Relaxed structures: P63/mmc Ti(0001) on R-3 MgTiO3(0001)

3 cells of Ti(0001) on 1 of MgTiO3(0001), with [1-100] along [1-210]; the film is strained by −0.6% and −0.6% in the plane and +0.4% along its normal. The learned potential PET-MAD placed the film on the substrate, for up to three pairs of terminations. DFT then relaxed up to 6 Å on each side of the interface, with the rest of the substrate held and the rest of the film rigid, and the same atoms of each slab alone.

The interface (Mg8O24Ti23), relaxed in r2SCAN+rVV10:
55
Lattice="5.0446 0 0 -2.5223 4.3688 0 0 0 40.96" pbc="T T F"
Mg 2.52 4.367 6.677
O 1.862 0.048 7.006
O 4.069 1.589 7.005
O 1.63 2.729 7.008
Ti -0.003 2.912 7.83
Ti 2.519 1.456 8.339
O 0.848 1.59 9.204
O -1.569 2.838 9.203
O 0.72 4.308 9.203
Mg 0 0.001 10.155
Mg 0 2.913 10.697
O 1.538 0.084 11.62
O 4.203 1.29 11.62
O 1.826 2.995 11.62
Ti 2.522 1.456 12.422
Ti 0 0 13.036
O 3.364 0.166 13.838
O 0.984 1.372 13.838
O 3.219 2.83 13.838
Mg 0 2.913 14.734
Mg 2.522 1.456 15.326
O -0.697 1.538 16.222
O 1.538 2.996 16.222
O -0.842 4.203 16.222
Ti 0 0 17.024
Ti 0 2.913 17.638
O 0.697 1.374 18.44
O -1.68 3.078 18.44
O 0.984 4.285 18.44
Mg 2.522 1.457 19.474
Mg 0 0 19.747
O 1.662 0.109 20.977
O 4.122 1.386 20.978
O 1.787 2.878 20.98
Ti -0.003 2.916 21.78
Mg 0 0.001 22.262
Ti 2.526 1.463 22.449
O 0.717 1.577 23.131
O -1.509 2.966 23.139
O 0.797 4.204 23.134
Ti 3.299 0.075 25.085
Ti 0.933 1.487 25.079
Ti 3.325 2.808 25.089
Ti 2.518 4.367 27.334
Ti 0.001 2.904 27.364
Ti 2.516 1.444 27.456
Ti 0.836 1.449 29.69
Ti 3.359 2.905 29.69
Ti 0.837 4.362 29.69
Ti 2.514 1.451 32.054
Ti -0.009 2.907 32.054
Ti 2.514 4.363 32.054
Ti 0.83 1.449 34.235
Ti 3.353 2.906 34.235
Ti 0.83 4.362 34.235

The strained slab of P63/mmc Ti(0001) alone (Ti15), relaxed in r2SCAN+rVV10:
15
Lattice="5.0446 0 0 -2.5223 4.3688 0 0 0 22.4" pbc="T T F"
Ti 3.36 0.01 6.671
Ti 0.838 1.467 6.672
Ti -1.684 2.923 6.672
Ti -0.003 0.01 8.832
Ti 2.52 1.466 8.832
Ti -0.002 2.923 8.832
Ti 3.363 0.013 11.203
Ti 0.841 1.469 11.203
Ti -1.681 2.925 11.203
Ti -0.004 0.014 13.567
Ti 2.518 1.471 13.567
Ti -0.004 2.927 13.567
Ti 3.357 0.013 15.747
Ti 0.835 1.469 15.747
Ti -1.688 2.926 15.747
